Relaxed crystal structures

SrSnC (P63/mmc), relaxed in r2SCAN:
{"group": "P6_3/mmc", "cell": {"a": 4.361, "c": 19.864}, "sites": [["Sr", "4f", "1/3", "2/3", 0.1498], ["Sn", "4f", "1/3", "2/3", 0.5337], ["C", "4e", 0, 0, 0.2184]]}

SrSnC (Cmcm), relaxed in r2SCAN:
{"group": "Cmcm", "cell": {"a": 4.369, "b": 55.261, "c": 4.986}, "sites": [["Sr", "4c", 0, 0.0483, 0.25], ["Sr", "4c", 0, 0.613, 0.25], ["Sr", "4c", 0, 0.8362, 0.25], ["Sr", "4c", 0, 0.2751, 0.25], ["Sn", "4c", 0, 0.4332, 0.25], ["Sn", "4c", 0, 0.8988, 0.25], ["Sn", "4c", 0, 0.677, 0.25], ["Sn", "4c", 0, 0.2118, 0.25], ["C", "8g", 0.3341, 0.0003, 0.25], ["C", "8e", 0.167, 0, 0]]}

SrSnC (Ama2), relaxed in r2SCAN:
{"group": "Ama2", "cell": {"a": 4.98, "b": 167.916, "c": 4.359}, "sites": [["Sr", "4b", 0.25, 0.0372, 0], ["Sr", "4b", 0.25, 0.5584, 0.0002], ["Sr", "4b", 0.25, 0.9249, 0], ["Sr", "4b", 0.25, 0.4047, 0.0001], ["Sr", "4b", 0.25, 0.1118, 0.0003], ["Sr", "4b", 0.25, 0.6319, 0.0005], ["Sr", "4b", 0.25, 0.8516, 0.0008], ["Sr", "4b", 0.25, 0.3315, 0.001], ["Sr", "4b", 0.25, 0.185, 0.0013], ["Sr", "4b", 0.25, 0.7051, 0.0014], ["Sr", "4b", 0.25, 0.7784, 0.0016], ["Sr", "4b", 0.25, 0.2582, 0.0016], ["Sn", "4b", 0.25, 0.4568, 0.0002], ["Sn", "4b", 0.25, 0.9455, 0.0003], ["Sn", "4b", 0.25, 0.5795, 0], ["Sn", "4b", 0.25, 0.091, 0], ["Sn", "4b", 0.25, 0.3839, 0.0003], ["Sn", "4b", 0.25, 0.8724, 0.0004], ["Sn", "4b", 0.25, 0.6527, 0.0009], ["Sn", "4b", 0.25, 0.1642, 0.0009], ["Sn", "4b", 0.25, 0.3107, 0.0014], ["Sn", "4b", 0.25, 0.7992, 0.0014], ["Sn", "4b", 0.25, 0.7259, 0.0016], ["Sn", "4b", 0.25, 0.2375, 0.0016], ["C", "4b", 0.25, 0.021, 0.3327], ["C", "4b", 0.25, 0.021, 0.666], ["C", "4b", 0.25, 0.9791, 0.3332], ["C", "4b", 0.25, 0.9791, 0.6655], ["C", "8c", -0.0006, 0.021, 0.1664], ["C", "8c", -0.0006, 0.021, 0.8323], ["C", "4b", 0.25, 0, 0.6627], ["C", "4b", 0.25, 0, -0.0042], ["C", "4a", 0, 0, 0.4958], ["C", "4a", 0, 0, 0.1627]]}

SrSnC (Cmmm), relaxed in r2SCAN:
{"group": "Cmmm", "cell": {"a": 8.379, "b": 9.487, "c": 3.662}, "sites": [["Sr", "4i", 0, 0.2244, 0], ["Sn", "4h", 0.2635, 0, 0.5], ["C", "4g", 0.4173, 0, 0]]}

SrSnC (Cmce), relaxed in r2SCAN:
{"group": "Cmce", "cell": {"a": 4.37, "b": 57.941, "c": 12.251}, "sites": [["Sr", "8f", 0, 0.0476, 0.4085], ["Sr", "8f", 0, 0.0983, 0.8906], ["Sr", "8f", 0, 0.137, 0.3843], ["Sr", "8f", 0, 0.1848, 0.8874], ["Sr", "8f", 0, 0.2267, 0.3857], ["Sn", "8f", 0, 0.0571, 0.6784], ["Sn", "8f", 0, 0.0908, 0.1711], ["Sn", "8f", 0, 0.1415, 0.6709], ["Sn", "8f", 0, 0.1817, 0.1706], ["Sn", "8f", 0, 0.2292, 0.6707], ["C", "8d", 0.3338, 0, 0], ["C", "16g", 0.3344, 0.005, 0.1998], ["C", "16g", 0.3341, 0.0033, 0.4004]]}

SrSnC (Immm), relaxed in r2SCAN:
{"group": "Immm", "cell": {"a": 4.371, "b": 4.987, "c": 55.225}, "sites": [["Sr", "4i", 0, 0, 0.0483], ["Sr", "4j", 0.5, 0, 0.1129], ["Sr", "4j", 0.5, 0, 0.6638], ["Sr", "4i", 0, 0, 0.2751], ["Sn", "4i", 0, 0, 0.4332], ["Sn", "4j", 0.5, 0, 0.6012], ["Sn", "4j", 0.5, 0, 0.1771], ["Sn", "4i", 0, 0, 0.2119], ["C", "4e", 0.3331, 0, 0], ["C", "4f", 0.3341, 0.5, 0], ["C", "8n", 0.1674, 0.2513, 0]]}

SrSnC (P21/m), relaxed in r2SCAN:
{"group": "P2_1/m", "cell": {"a": 4.987, "b": 4.368, "c": 27.66, "beta": 92.65}, "sites": [["Sr", "2e", 0.1464, 0.25, 0.0967], ["Sr", "2e", 0.1789, 0.75, 0.2261], ["Sr", "2e", 0.7046, 0.25, 0.3278], ["Sr", "2e", 0.7366, 0.75, 0.4497], ["Sn", "2e", 0.6558, 0.75, 0.1337], ["Sn", "2e", 0.6725, 0.25, 0.2025], ["Sn", "2e", 0.2113, 0.75, 0.3541], ["Sn", "2e", 0.2298, 0.25, 0.4238], ["C", "4f", 0.1258, 0.5833, 0.0003], ["C", "4f", 0.6243, 0.5843, -0.0003]]}

SrSnC (P21/c), relaxed in r2SCAN:
{"group": "P2_1/c", "cell": {"a": 31.943, "b": 4.829, "c": 12.842, "beta": 91.59}, "sites": [["Sr", "4e", 0.0191, 0.25, 0.3882], ["Sr", "4e", 0.126, 0.7497, 0.2719], ["Sr", "4e", 0.1644, 0.2501, 0.5486], ["Sr", "4e", 0.2718, 0.7465, 0.4333], ["Sr", "4e", 0.3106, 0.2509, 0.7099], ["Sr", "4e", 0.4163, 0.7241, 0.5868], ["Sn", "4e", 0.0616, 0.2499, 0.145], ["Sn", "4e", 0.0837, 0.7499, 0.0151], ["Sn", "4e", 0.2068, 0.249, 0.305], ["Sn", "4e", 0.2289, 0.7493, 0.1765], ["Sn", "4e", 0.352, 0.2412, 0.4651], ["Sn", "4e", 0.3747, 0.7442, 0.3363], ["C", "4e", 0.4996, 0.1241, 0.3612], ["C", "4e", 0.4994, 0.1248, 0.4718], ["C", "4e", 0.4994, 0.1249, 0.0281], ["C", "4e", 0.5, 0.1254, 0.8052], ["C", "4e", 0.4989, 0.1245, 0.1388], ["C", "4e", 0.4992, 0.1257, 0.6947]]}
